Relaxed point defects in Zn2InAgS4 (I-4)

Each is one defect in a periodic cell, named by the atoms that it adds and removes. Nearby atoms may have rearranged, and its site needn't be the most stable one. Unless it was free, the lattice is the bulk crystal's, which may come from another functional.

S in place of one Zn atom (Ag6In6S25Zn11, charge +2), loosely relaxed in r2SCAN:
48
Lattice="2.8044 -8.4131 -5.5615 2.8044 8.4131 -5.5615 8.4131 -2.8044 5.5615" pbc="T T T"
S 5.583 -0.035 -10.907
Zn 5.778 -2.849 -8.225
Zn 5.401 2.87 -8.2
S 4.233 -4.054 -6.968
S 7.019 -1.481 -6.888
S 4.164 1.525 -6.853
In 5.672 -5.593 -5.689
Zn 2.826 -2.783 -5.561
In 11.12 0.031 -5.613
Zn 8.407 -2.794 -5.523
In 5.613 0.025 -5.489
Zn 8.387 2.793 -5.545
S 7.109 -4.254 -4.195
S 4.083 -1.405 -4.188
S 9.674 -1.368 -4.173
S 4.076 4.26 -4.19
S 3.885 -7.199 -4.132
S 12.855 -4.09 -4.074
S 7.155 1.398 -4.131
Ag 5.672 -8.443 -2.779
Zn 8.405 -5.591 -2.79
Ag 5.623 -2.791 -2.756
Zn 2.808 -0.048 -2.809
Zn 8.421 0.01 -2.753
Ag 11.149 -2.769 -2.71
Ag 5.595 2.827 -2.749
S 9.695 -9.758 -1.538
S 1.508 -1.465 -1.524
S 6.981 -6.822 -1.421
S 4.204 -4.42 -1.441
S 9.79 -4.369 -1.376
S 7.06 -1.268 -1.38
S 4.176 1.214 -1.394
S 9.825 1.286 -1.368
S 7.036 4.421 -1.387
In 8.379 2.821 -0.125
In 2.882 -2.867 -0.043
In 8.411 -2.817 0.006
Zn 5.659 -0.004 -0.02
Zn 11.166 0.012 0.082
S 9.992 -7.106 1.294
S 4.346 -1.41 1.318
S 6.886 1.495 1.339
S 6.854 -4.19 1.37
S 9.944 -1.455 1.406
Ag 8.44 -5.687 2.644
Zn 5.604 -2.766 2.733
Ag 8.422 0.064 2.693

S in place of one Zn atom (Ag6In6S25Zn11, charge +1, atomic moments summing to 0.7 μB), loosely relaxed in r2SCAN:
48
Lattice="2.8044 -8.4131 -5.5615 2.8044 8.4131 -5.5615 8.4131 -2.8044 5.5615" pbc="T T T"
S 5.571 -0.042 -10.707
Zn 5.462 2.853 -8.253
Zn 5.763 -2.884 -8.22
S 4.243 -4.092 -6.932
S 7.039 -1.525 -6.884
S 4.194 1.549 -6.868
In 5.623 -5.663 -5.627
Zn 8.374 2.802 -5.561
Zn 2.818 -2.814 -5.548
Zn 8.409 -2.829 -5.505
In 5.633 0.02 -5.533
Zn 2.782 2.836 -5.504
S 7.096 -4.282 -4.189
S 4.107 -1.401 -4.223
S 9.671 -1.364 -4.188
S 4.092 4.28 -4.212
S 7.146 1.403 -4.148
S 3.956 -7.156 -3.995
S 12.805 -4.132 -3.925
Zn 8.405 -5.6 -2.786
Ag 5.622 -2.79 -2.755
Zn 2.831 -0.046 -2.842
Zn 8.429 0.027 -2.776
Ag 5.596 2.845 -2.753
Ag 5.735 -8.477 -2.731
Ag 11.09 -2.726 -2.649
S 9.684 -9.788 -1.62
S 1.489 -1.426 -1.628
S 7.003 -6.822 -1.392
S 4.191 -4.393 -1.434
S 7.069 -1.253 -1.394
S 4.178 1.233 -1.404
S 9.815 1.305 -1.364
S 7.044 4.41 -1.381
S 9.772 -4.382 -1.348
In 8.363 -8.442 -0.1
In 2.814 -2.798 -0.126
In 8.414 2.86 -0.082
In 8.402 -2.806 0.015
Zn 5.658 0.011 -0.033
S 9.97 -7.123 1.29
S 6.816 -4.173 1.348
S 4.316 -1.406 1.262
S 6.894 1.507 1.33
S 9.972 -1.441 1.369
Ag 8.389 -5.687 2.606
Zn 5.555 -2.746 2.697
Ag 8.455 0.064 2.681

S in place of one In atom (Ag6In5S25Zn12, charge +1), loosely relaxed in r2SCAN:
48
Lattice="2.8044 -8.4131 -5.5615 2.8044 8.4131 -5.5615 8.4131 -2.8044 5.5615" pbc="T T T"
Zn 5.548 2.788 -8.357
Zn 5.648 -2.781 -8.339
Ag 8.368 -0.043 -8.315
S 4.105 1.656 -6.987
S 4.286 -4.063 -6.942
S 7.08 -1.612 -6.914
Zn 8.458 -2.871 -5.562
Zn 2.872 -2.779 -5.637
In 5.61 -5.606 -5.511
S 5.611 -0.059 -5.493
S 6.848 1.05 -4.298
S 4.051 -6.988 -4.178
S 12.774 -4.228 -4.182
S 9.672 -1.358 -4.227
S 4.238 -1.235 -4.218
S 4.061 4.239 -4.212
S 7.174 -4.232 -4.15
Zn 8.438 -5.611 -2.758
Ag 5.609 -2.788 -2.778
Ag 11.217 -2.747 -2.798
Ag 5.577 2.77 -2.831
Ag 11.22 2.789 -2.781
Zn 8.39 5.601 -2.757
Zn 8.426 -0.171 -2.701
Zn 2.826 0.108 -2.733
S 9.769 -9.959 -1.367
S 7.023 -6.878 -1.386
S 4.127 -4.317 -1.421
S 9.809 -4.323 -1.369
S 1.445 -1.244 -1.426
S 9.712 1.282 -1.435
S 7.028 4.275 -1.418
S 7.01 -1.304 -1.298
S 4.216 1.282 -1.322
Zn 5.674 -5.465 -0.188
In 8.457 -8.367 0.015
In 2.787 -2.769 0.004
Zn 11.17 0.057 -0.04
In 8.412 2.804 0.025
In 8.425 -2.842 0.06
Zn 5.614 0.01 0.071
S 10.017 -6.958 1.349
S 6.817 -4.225 1.387
S 4.333 -1.426 1.409
S 9.972 -1.419 1.38
S 6.89 1.421 1.417
Ag 8.441 -0.012 2.826
Zn 8.417 -2.802 5.549

Ag in place of one S atom (Ag7In6S23Zn12, charge +1), loosely relaxed in r2SCAN:
48
Lattice="2.8044 -8.4131 -5.5615 2.8044 8.4131 -5.5615 8.4131 -2.8044 5.5615" pbc="T T T"
Zn 5.68 -2.819 -8.284
Zn 5.434 3.014 -7.999
S 7.072 -1.329 -7.135
S 4.165 1.52 -6.896
S 4.416 -4.098 -6.81
Zn 8.389 -2.726 -5.696
Zn 2.926 -2.789 -5.594
In 5.661 -0.003 -5.572
In 11.046 0.007 -5.646
In 5.657 5.654 -5.444
In 5.726 -5.805 -5.327
Ag 3.139 -6.439 -4.853
S 7.265 -4.187 -4.223
S 4.121 -1.363 -4.186
S 9.624 -1.373 -4.203
S 7.17 1.395 -4.181
S 4.081 4.232 -4.177
S 12.715 -4.324 -4.142
Ag 5.095 -7.796 -3.342
Ag 11.227 2.721 -2.852
Zn 8.461 -5.578 -2.784
Ag 5.693 -2.816 -2.829
Ag 11.182 -2.788 -2.835
Zn 2.874 0.041 -2.787
Zn 8.391 0.003 -2.759
Ag 5.62 2.81 -2.753
S 6.944 -6.88 -1.527
S 1.5 -1.358 -1.456
S 4.262 1.228 -1.364
S 9.786 1.268 -1.376
S 7.066 4.365 -1.39
S 9.796 -9.975 -1.323
S 9.839 -4.368 -1.346
S 4.227 -4.266 -1.325
S 7.056 -1.281 -1.341
Zn 11.047 5.146 -0.225
Zn 5.646 -5.64 -0.01
In 8.469 -2.804 0.013
Zn 5.628 -0.043 0.046
In 8.336 2.744 0.007
Zn 11.17 0.024 0.055
S 10.012 -7.148 1.281
S 6.885 -4.177 1.367
S 9.955 -1.414 1.434
S 6.902 1.363 1.449
S 4.252 -1.279 1.511
Zn 5.571 -2.799 2.723
Ag 8.521 0.04 2.964

Ag in place of one S atom (Ag7In6S23Zn12, charge +3), loosely relaxed in r2SCAN:
48
Lattice="2.8044 -8.4131 -5.5615 2.8044 8.4131 -5.5615 8.4131 -2.8044 5.5615" pbc="T T T"
Zn 5.664 -2.687 -8.493
Ag 8.664 -0.237 -8.011
Zn 5.298 3.109 -7.918
S 4.337 -4.025 -6.981
S 6.928 -1.533 -6.92
S 4.166 1.492 -6.892
In 6.3 -5.176 -6.036
Ag 3.145 -5.879 -5.707
Zn 2.897 -2.692 -5.561
Zn 8.488 -2.682 -5.525
In 5.626 0.04 -5.495
In 11.095 0.021 -5.527
Zn 8.388 2.778 -5.469
In 5.639 5.581 -5.477
S 12.653 -4.224 -4.194
S 4.067 4.205 -4.164
S 7.247 -4.106 -4.11
S 4.103 -1.369 -4.148
S 9.659 -1.322 -4.102
S 7.099 1.425 -4.09
Zn 8.364 5.488 -2.869
Zn 8.434 -5.604 -2.762
Ag 11.145 -2.8 -2.755
Zn 2.762 -0.029 -2.842
Ag 5.595 -2.78 -2.745
Zn 8.365 0.028 -2.721
Ag 11.252 2.732 -2.723
Ag 5.498 2.776 -2.616
S 9.717 -9.975 -1.382
S 7.014 -6.802 -1.358
S 9.817 -4.394 -1.358
S 1.486 -1.319 -1.374
S 7.06 -1.307 -1.354
S 7.005 4.364 -1.356
S 4.225 -4.332 -1.327
S 4.147 1.077 -1.318
S 9.782 1.253 -1.346
Zn 10.86 5.116 -0.413
In 8.421 -2.859 0.004
Zn 5.687 -0.093 0.035
Zn 11.166 -0.017 0.034
In 8.333 2.742 -0.001
S 10.067 -7.122 1.338
S 6.923 -4.253 1.413
S 9.942 -1.464 1.379
S 4.358 -1.431 1.407
S 6.806 1.415 1.394
Ag 8.419 0.016 2.606

Ag in place of one S atom (Ag7In6S23Zn12, charge -1), loosely relaxed in r2SCAN:
48
Lattice="2.8044 -8.4131 -5.5615 2.8044 8.4131 -5.5615 8.4131 -2.8044 5.5615" pbc="T T T"
Zn 5.63 -2.847 -8.274
Zn 5.48 2.802 -8.127
S 7.064 -1.363 -7.118
S 4.139 1.485 -6.852
S 4.436 -4.109 -6.747
Zn 8.524 -2.646 -5.711
Zn 2.943 -2.787 -5.561
In 5.661 -0.03 -5.562
In 5.613 5.603 -5.559
Zn 2.86 8.151 -5.365
In 5.883 -5.781 -5.052
Ag 3.104 -6.228 -4.992
S 7.461 -3.983 -4.167
S 9.746 -1.301 -4.231
S 7.194 1.38 -4.212
S 4.061 4.222 -4.19
S 12.656 -4.409 -4.135
S 4.124 -1.355 -4.144
Ag 4.737 -7.846 -3.486
Zn 8.457 -5.566 -2.789
Ag 5.685 -2.856 -2.798
Ag 11.183 -2.82 -2.841
Zn 8.418 -0.032 -2.805
Ag 5.628 2.807 -2.802
Ag 11.14 2.819 -2.789
Zn 2.863 0.035 -2.719
S 6.932 -6.916 -1.608
S 9.746 -10.06 -1.39
S 4.19 -4.357 -1.392
S 1.431 -1.318 -1.424
S 9.778 1.23 -1.382
S 4.278 1.266 -1.388
S 7.078 4.349 -1.434
S 9.848 -4.382 -1.322
S 7.067 -1.273 -1.343
In 8.376 -8.349 -0.157
Zn 5.668 -5.681 -0.095
In 8.469 -2.811 0.005
Zn 5.572 -0.046 0.018
In 8.313 2.717 -0.002
Zn 11.151 -0.007 0.079
S 6.853 -4.194 1.292
S 10.001 -7.018 1.356
S 4.188 -1.34 1.426
S 9.928 -1.43 1.463
S 6.864 1.325 1.451
Zn 5.566 -2.778 2.66
Ag 8.492 0.031 3.07

Ag in place of one S atom (Ag7In6S23Zn12, charge -3), loosely relaxed in r2SCAN:
48
Lattice="2.8044 -8.4131 -5.5615 2.8044 8.4131 -5.5615 8.4131 -2.8044 5.5615" pbc="T T T"
Zn 5.636 0.389 -10.561
Zn 5.281 2.494 -8.562
Zn 5.537 -2.763 -8.299
Ag 9.091 -0.548 -7.842
S 4.261 -4.078 -6.949
S 6.947 -1.466 -6.941
S 4.039 1.546 -6.801
In 5.668 -5.875 -5.583
Zn 8.527 -2.615 -5.528
In 5.55 0.046 -5.534
S 7.235 -4.061 -4.393
S 4.016 -1.424 -4.234
S 9.795 -1.268 -4.164
S 7.174 1.402 -4.226
S 4.006 4.304 -4.16
S 12.69 -4.232 -4.134
Ag 4.584 -7.089 -3.496
Zn 8.244 -5.492 -2.925
Ag 5.577 -2.943 -2.839
Zn 2.797 -0.044 -2.767
Zn 8.456 -0.01 -2.816
Ag 5.697 3.005 -2.839
Ag 11.113 -2.83 -2.736
S 6.403 -6.434 -1.913
S 4.431 1.169 -1.677
S 3.913 -4.338 -1.492
S 9.729 -4.493 -1.392
S 7.072 -1.338 -1.442
S 7.114 4.451 -1.382
S 9.739 1.313 -1.347
S 1.393 -1.075 -1.218
In 8.407 -8.341 -0.516
Zn 5.418 -5.462 -0.106
In 2.738 -2.754 -0.069
Zn 5.615 -0.046 -0.113
Zn 11.214 -5.751 0
In 8.43 -2.875 -0.05
Zn 11.106 0.054 0.105
In 8.342 2.832 0.06
S 9.848 -7.061 1.337
S 6.902 -4.299 1.306
S 4.505 -1.557 1.308
S 9.879 -1.465 1.398
S 6.76 1.409 1.361
Zn 5.872 -2.856 2.825
Ag 8.35 0.076 2.811
Ag 8.57 -5.557 2.92
S 7.338 -1.755 4.199

Ag in place of one S atom (Ag7In6S23Zn12, charge +2, atomic moments summing to 0.6 μB), loosely relaxed in r2SCAN:
48
Lattice="2.8044 -8.4131 -5.5615 2.8044 8.4131 -5.5615 8.4131 -2.8044 5.5615" pbc="T T T"
Zn 5.642 -2.795 -8.414
Ag 8.66 -0.193 -8.089
Zn 5.337 3.074 -8.012
S 6.942 -1.51 -6.968
S 4.32 -4.003 -6.908
S 4.175 1.503 -6.917
Zn 8.389 -2.78 -5.605
Zn 2.898 -2.691 -5.595
In 11.043 0.006 -5.56
In 5.785 -5.612 -5.523
In 5.628 0.024 -5.528
Zn 8.388 2.809 -5.537
In 5.617 5.613 -5.51
Ag 3.125 -6.13 -5.307
S 12.71 -4.25 -4.185
S 7.232 -4.193 -4.15
S 9.608 -1.382 -4.169
S 4.096 -1.346 -4.157
S 7.15 1.401 -4.165
S 4.066 4.213 -4.202
Zn 8.37 5.512 -2.871
Zn 8.491 -5.577 -2.787
Ag 5.656 -2.784 -2.809
Ag 11.174 -2.787 -2.816
Zn 8.386 0.018 -2.755
Zn 2.843 0.052 -2.797
Ag 5.605 2.815 -2.752
Ag 11.24 2.757 -2.766
S 9.707 -9.954 -1.384
S 7.025 -6.783 -1.404
S 4.209 -4.297 -1.374
S 9.818 -4.329 -1.356
S 1.485 -1.286 -1.42
S 7.053 -1.272 -1.368
S 4.241 1.237 -1.372
S 9.79 1.261 -1.376
S 7.038 4.357 -1.371
Zn 10.945 5.214 -0.322
In 8.437 -2.789 0.008
Zn 5.671 -0.008 -0.006
Zn 11.166 -0.014 0.026
In 8.359 2.754 -0.006
S 10.006 -7.091 1.302
S 6.913 -4.219 1.368
S 4.371 -1.415 1.362
S 9.94 -1.415 1.421
S 6.885 1.389 1.418
Ag 8.478 0.042 2.881

Ag in place of one S atom (Ag7In6S23Zn12, charge -2, atomic moments summing to 0.6 μB), relaxed in r2SCAN:
48
Lattice="2.8044 -8.4131 -5.5615 2.8044 8.4131 -5.5615 8.4131 -2.8044 5.5615" pbc="T T T"
Zn 5.535 0.39 -10.577
Zn 5.289 2.461 -8.537
Zn 5.509 -2.821 -8.337
Ag 8.892 -0.679 -8.01
S 4.291 -4.108 -6.893
S 6.89 -1.53 -6.915
S 4.01 1.521 -6.812
Zn 2.858 -2.877 -5.566
Zn 8.523 -2.678 -5.572
In 5.767 -5.8 -5.477
In 5.526 0.045 -5.524
S 7.302 -4.045 -4.26
S 9.78 -1.236 -4.261
S 7.176 1.4 -4.255
S 12.663 -4.25 -4.151
S 4.017 -1.398 -4.17
S 4 4.304 -4.218
Ag 4.58 -7.111 -3.558
Zn 8.35 -5.538 -2.892
Ag 5.678 2.987 -2.9
Ag 5.568 -2.932 -2.798
Ag 11.095 -2.814 -2.788
Zn 8.439 0.014 -2.845
Zn 2.776 0.01 -2.731
S 6.793 -6.768 -1.654
S 4.394 1.233 -1.641
S 3.992 -4.459 -1.543
S 7.089 -1.316 -1.465
S 9.771 -4.453 -1.372
S 9.747 1.316 -1.397
S 7.093 4.435 -1.432
S 9.889 -9.994 -1.315
S 1.335 -1.003 -1.196
In 8.434 -8.224 -0.233
Zn 5.499 -5.543 -0.151
In 2.73 -2.789 -0.177
Zn 5.627 -0.008 -0.15
In 8.437 -2.845 -0.045
In 8.34 2.818 0.002
Zn 11.078 0.049 0.081
S 4.485 -1.557 1.216
S 6.895 -4.273 1.295
S 6.793 1.393 1.339
S 9.908 -6.992 1.398
S 9.863 -1.436 1.417
Zn 5.802 -2.827 2.757
Ag 8.364 0.088 2.846
Ag 8.527 -5.475 2.929

Ag in place of one Zn atom (Ag7In6S24Zn11, charge -1), relaxed in r2SCAN:
48
Lattice="2.8044 -8.4131 -5.5615 2.8044 8.4131 -5.5615 8.4131 -2.8044 5.5615" pbc="T T T"
Ag 5.601 0.002 -11.106
Zn 5.576 -2.84 -8.338
Ag 8.468 -0.016 -8.285
S 6.989 -1.568 -6.953
S 4.249 1.567 -6.955
S 4.248 -4.101 -6.907
Zn 2.814 -2.829 -5.559
Zn 8.442 -2.789 -5.57
In 5.628 0.003 -5.61
Zn 2.81 2.806 -5.571
In 5.63 -5.614 -5.508
Zn 8.41 2.818 -5.539
S 7.193 -4.196 -4.185
S 4.104 -1.378 -4.233
S 9.67 -1.347 -4.192
S 7.141 1.373 -4.187
S 4.057 4.238 -4.205
S 4.181 -6.917 -4.07
S 12.645 -4.327 -4.071
Zn 2.857 -5.582 -2.78
Zn 8.408 -5.6 -2.782
Ag 5.606 -2.812 -2.779
Zn 2.832 -0.033 -2.81
Zn 8.399 0.001 -2.779
Ag 5.596 2.821 -2.779
Ag 11.176 2.754 -2.815
Ag 11.178 -2.772 -2.746
S 9.699 -9.855 -1.495
S 1.489 -1.352 -1.522
S 7.034 -6.82 -1.351
S 7.03 -1.261 -1.366
S 4.166 1.267 -1.39
S 9.763 1.253 -1.365
S 7.04 4.344 -1.38
S 9.774 -4.356 -1.346
S 4.2 -4.338 -1.347
In 8.42 -8.407 -0.038
In 2.772 -2.791 -0.049
In 8.402 -2.807 0.023
Zn 5.562 -0.011 -0.011
In 8.392 2.794 0.034
S 4.305 -1.439 1.342
S 9.97 -7.057 1.368
S 6.845 -4.163 1.391
S 9.977 -1.434 1.364
S 6.812 1.411 1.358
Ag 8.437 0.033 2.74
Zn 5.567 -2.768 2.77

Ag in place of one In atom (Ag7In5S24Zn12, charge -2), loosely relaxed in r2SCAN:
48
Lattice="2.8044 -8.4131 -5.5615 2.8044 8.4131 -5.5615 8.4131 -2.8044 5.5615" pbc="T T T"
Zn 5.601 -0.003 -11.087
Zn 5.667 -2.798 -8.317
Ag 8.384 -0.023 -8.324
Zn 5.537 2.801 -8.297
S 7.014 -1.586 -6.977
S 4.206 1.57 -6.964
S 4.222 -4.062 -6.942
In 5.589 -5.603 -5.563
Zn 8.371 -2.783 -5.632
In 11.178 -0.014 -5.551
Zn 2.855 2.769 -5.615
In 5.614 5.578 -5.554
Zn 2.807 -2.778 -5.522
Ag 5.614 -0.012 -5.522
Zn 8.4 2.779 -5.512
S 4.049 -6.962 -4.176
S 7.156 -4.241 -4.198
S 12.758 -4.243 -4.166
S 3.996 -1.424 -4.155
S 9.649 -1.399 -4.201
S 7.21 1.422 -4.153
S 4.059 4.214 -4.198
Zn 8.408 -5.603 -2.79
Ag 5.589 -2.773 -2.804
Ag 11.228 -2.761 -2.759
Zn 2.802 -0.068 -2.808
Zn 8.421 0.066 -2.823
Ag 5.633 2.78 -2.795
Ag 11.222 2.8 -2.766
S 9.781 -9.959 -1.366
S 7.042 -6.864 -1.39
S 4.195 -4.351 -1.372
S 9.778 -4.346 -1.39
S 7.065 -1.249 -1.397
S 4.15 1.261 -1.38
S 9.794 1.269 -1.35
S 7.066 4.34 -1.372
S 1.414 -1.264 -1.331
In 8.445 -2.773 -0.013
Zn 5.61 -0.004 -0.045
In 8.432 2.807 -0.002
S 9.927 -7.048 1.35
S 6.906 -4.149 1.365
S 4.368 -1.426 1.357
S 9.963 -1.415 1.388
S 6.862 1.424 1.356
Zn 5.613 -2.812 2.772
Ag 8.412 0.002 2.788

Ag in place of one In atom (Ag7In5S24Zn12, charge -1, atomic moments summing to 0.8 μB), loosely relaxed in r2SCAN:
48
Lattice="2.8044 -8.4131 -5.5615 2.8044 8.4131 -5.5615 8.4131 -2.8044 5.5615" pbc="T T T"
Zn 5.61 -0.003 -11.094
Zn 5.667 -2.798 -8.299
Ag 8.367 -0.04 -8.315
Zn 5.563 2.792 -8.287
S 4.228 -4.074 -6.946
S 7.023 -1.593 -6.918
S 4.206 1.56 -6.923
In 5.597 -5.614 -5.566
Zn 8.41 -2.827 -5.602
In 11.191 -0.006 -5.557
Zn 2.827 2.794 -5.594
In 5.603 5.598 -5.554
Zn 2.797 -2.819 -5.54
Ag 5.607 -0.015 -5.52
S 4.055 -6.972 -4.169
S 7.148 -4.24 -4.186
S 12.774 -4.237 -4.154
S 3.999 -1.417 -4.206
S 9.659 -1.391 -4.19
S 7.201 1.429 -4.214
S 4.068 4.219 -4.186
Zn 8.409 -5.608 -2.787
Ag 5.569 -2.76 -2.825
Ag 11.222 -2.749 -2.76
Zn 2.805 -0.044 -2.82
Zn 8.404 0.064 -2.831
Ag 5.647 2.772 -2.803
Ag 11.212 2.812 -2.776
S 9.779 -9.963 -1.36
S 7.035 -6.869 -1.391
S 9.79 -4.352 -1.389
S 4.193 -4.321 -1.388
S 1.422 -1.254 -1.358
S 7.045 -1.242 -1.407
S 4.162 1.256 -1.389
S 9.785 1.269 -1.369
S 7.072 4.315 -1.381
Zn 5.622 -5.598 0.021
In 8.437 -2.774 -0.027
Zn 5.602 -0.005 -0.031
In 8.44 2.799 0.022
S 9.935 -7.058 1.377
S 6.898 -4.14 1.362
S 4.35 -1.422 1.377
S 9.956 -1.414 1.378
S 6.857 1.421 1.363
Zn 5.61 -2.806 2.779
Ag 8.403 -0.005 2.787

Zn in place of one S atom (Ag6In6S23Zn13, charge +2), relaxed in r2SCAN:
48
Lattice="2.8044 -8.4131 -5.5615 2.8044 8.4131 -5.5615 8.4131 -2.8044 5.5615" pbc="T T T"
Zn 5.603 -2.826 -8.393
Ag 8.605 -0.154 -8.089
Zn 5.372 3.079 -8.035
S 6.922 -1.514 -6.968
S 4.242 -4.069 -6.95
S 4.187 1.514 -6.942
In 5.775 -5.493 -5.676
Zn 2.853 -2.754 -5.59
Zn 8.419 -2.766 -5.593
In 5.604 0.034 -5.515
In 11.212 -0.016 -5.541
Zn 8.425 2.797 -5.518
In 5.61 5.607 -5.504
S 7.187 -4.181 -4.174
S 12.712 -4.247 -4.189
S 4.07 -1.366 -4.182
S 9.644 -1.349 -4.204
S 7.142 1.408 -4.164
S 4.057 4.212 -4.198
Zn 4.245 -7.19 -4.04
Zn 8.453 -5.578 -2.793
Ag 5.625 -2.77 -2.796
Ag 11.162 -2.78 -2.824
Zn 2.798 0.026 -2.83
Zn 8.403 0.021 -2.778
Ag 5.587 2.811 -2.74
S 9.794 -9.923 -1.421
S 7.071 -6.822 -1.365
S 9.81 -4.341 -1.379
S 1.468 -1.278 -1.397
S 7.049 -1.256 -1.385
S 4.186 1.227 -1.385
S 9.794 1.293 -1.402
S 7.027 4.379 -1.396
S 4.224 -4.305 -1.347
Zn 10.906 5.241 -0.348
In 8.418 -2.803 -0.017
Zn 5.646 -0.011 -0.018
Zn 11.165 0.013 -0.005
In 8.344 2.768 -0.032
S 10.053 -7.086 1.324
S 6.892 -4.182 1.384
S 4.347 -1.396 1.374
S 9.949 -1.421 1.366
S 6.843 1.419 1.378
Ag 8.473 -5.661 2.712
Zn 5.61 -2.814 2.75
Ag 8.439 0.036 2.74

Zn in place of one S atom (Ag6In6S23Zn13, charge +4), loosely relaxed in r2SCAN:
48
Lattice="2.8044 -8.4131 -5.5615 2.8044 8.4131 -5.5615 8.4131 -2.8044 5.5615" pbc="T T T"
Zn 5.544 -2.973 -8.541
Zn 5.027 -0.189 -8.172
Ag 8.643 -0.193 -8.022
Zn 5.386 3.214 -8.02
S 6.702 -1.331 -7.108
S 4.282 -4.12 -7.004
S 4.269 1.547 -6.921
In 6.21 -5.233 -6.039
Zn 2.958 -2.767 -5.613
Zn 8.731 -2.839 -5.37
In 5.677 0.089 -5.248
S 12.712 -4.259 -4.328
S 9.678 -1.138 -4.253
S 4.115 4.157 -4.252
S 7.228 -4.079 -4.17
S 4.085 -1.378 -4.162
S 7.183 1.528 -4.048
Zn 8.428 -5.582 -2.821
Zn 2.782 0 -2.839
Ag 5.626 -2.724 -2.735
Ag 10.804 -2.644 -2.728
Zn 8.405 0.074 -2.705
Ag 5.477 2.802 -2.604
S 9.822 -9.923 -1.462
S 7.058 -6.793 -1.4
S 9.844 -4.41 -1.383
S 1.52 -1.335 -1.43
S 7.107 -1.271 -1.365
S 9.824 1.374 -1.409
S 7.012 4.431 -1.446
S 4.282 -4.305 -1.334
S 4.181 1.098 -1.333
Zn 10.937 5.198 -0.524
In 8.5 -8.332 -0.098
In 8.195 2.71 -0.137
Zn 5.676 -5.602 0.049
In 8.439 -2.864 -0.019
In 2.882 -2.789 0.047
Zn 5.686 -0.093 0.035
Zn 11.016 0.087 0.065
S 10.147 -7.092 1.26
S 9.965 -1.461 1.348
S 6.946 -4.214 1.408
S 4.35 -1.394 1.41
S 6.84 1.403 1.391
Ag 8.58 -5.702 2.666
Zn 5.669 -2.786 2.686
Ag 8.463 -0.001 2.694

Zn in place of one S atom (Ag6In6S23Zn13, charge -2), loosely relaxed in r2SCAN:
48
Lattice="2.8044 -8.4131 -5.5615 2.8044 8.4131 -5.5615 8.4131 -2.8044 5.5615" pbc="T T T"
Zn 5.456 -2.743 -8.358
Ag 8.489 0.033 -8.036
Zn 5.834 2.585 -7.966
S 4.258 -4.061 -6.938
S 6.921 -1.545 -6.927
S 4.064 1.591 -6.761
In 5.554 0.025 -5.57
Zn 2.844 -2.896 -5.55
Zn 8.438 -2.765 -5.547
Zn 8.424 2.824 -5.522
In 5.489 5.701 -5.543
In 5.521 -5.839 -5.394
S 12.655 -4.245 -4.292
S 7.259 -4.181 -4.221
S 4.082 -1.428 -4.202
S 9.711 -1.335 -4.182
S 7.156 1.359 -4.203
S 3.967 4.302 -4.168
Zn 3.883 -7.259 -3.992
Ag 11.194 2.574 -2.943
Ag 5.586 2.882 -2.861
Zn 8.423 -5.544 -2.808
Ag 5.623 -2.911 -2.832
Ag 11.265 -2.802 -2.769
Zn 2.844 -0.045 -2.813
Zn 8.378 -0.037 -2.773
S 1.383 -1.397 -1.605
S 4.26 1.223 -1.538
S 9.737 -9.979 -1.448
S 7.022 -1.321 -1.369
S 9.697 1.26 -1.37
S 6.992 4.388 -1.427
S 7.151 -6.792 -1.269
S 9.83 -4.372 -1.336
S 4.194 -4.234 -1.204
Zn 0.093 -0.045 -0.136
Zn 5.528 -0.007 -0.087
In 8.421 -2.837 0.01
In 8.267 2.788 0.019
In 8.544 -8.421 0.056
Zn 11.057 0.049 0.107
S 6.866 -4.165 1.421
S 4.227 -1.316 1.396
S 6.759 1.365 1.365
S 10.17 -7.215 1.454
S 9.868 -1.446 1.453
Zn 5.534 -2.749 2.724
Ag 8.369 0.096 2.848

Zn in place of one S atom (Ag6In6S23Zn13, charge -4), loosely relaxed in r2SCAN:
48
Lattice="2.8044 -8.4131 -5.5615 2.8044 8.4131 -5.5615 8.4131 -2.8044 5.5615" pbc="T T T"
Zn 5.588 -2.842 -8.356
Zn 5.631 2.696 -7.884
S 7.251 -1.759 -7.215
S 4.344 -4.103 -6.896
In 5.599 0.225 -6.23
Zn 8.431 -2.811 -5.611
Zn 2.961 -2.818 -5.543
In 5.529 5.667 -5.535
Zn 8.441 2.834 -5.444
In 5.524 -5.936 -5.269
S 9.668 -1.379 -4.255
S 4.135 -1.33 -4.278
S 12.706 -4.316 -4.24
S 7.262 -4.175 -4.19
S 7.238 1.378 -4.201
S 4.013 4.197 -4.234
Zn 3.769 -7.251 -3.794
Ag 5.573 -2.808 -2.885
Ag 11.253 2.626 -2.877
Ag 5.634 2.778 -2.896
Zn 8.421 -5.539 -2.777
Ag 11.277 -2.872 -2.799
Zn 2.911 -0.098 -2.823
Zn 8.441 0.032 -2.826
Ag 5.84 -8.348 -2.576
S 11.952 -0.755 -1.695
S 1.404 -1.331 -1.501
S 4.263 1.22 -1.487
S 9.742 -9.961 -1.405
S 7.103 -1.307 -1.405
S 9.63 1.392 -1.352
S 7.025 4.35 -1.45
S 9.848 -4.367 -1.34
S 7.161 -6.774 -1.243
S 4.222 -4.239 -1.224
Zn 5.617 -0.023 -0.121
In 8.489 -2.795 -0.001
Zn 0.058 0.007 -0.04
In 8.254 2.831 0.035
In 8.541 -8.404 0.125
Zn 10.967 0.098 0.088
S 4.348 -1.365 1.333
S 10.184 -7.082 1.379
S 6.936 -4.126 1.419
S 6.768 1.366 1.4
S 9.899 -1.425 1.49
Zn 5.576 -2.764 2.754
Ag 8.388 0.116 2.9
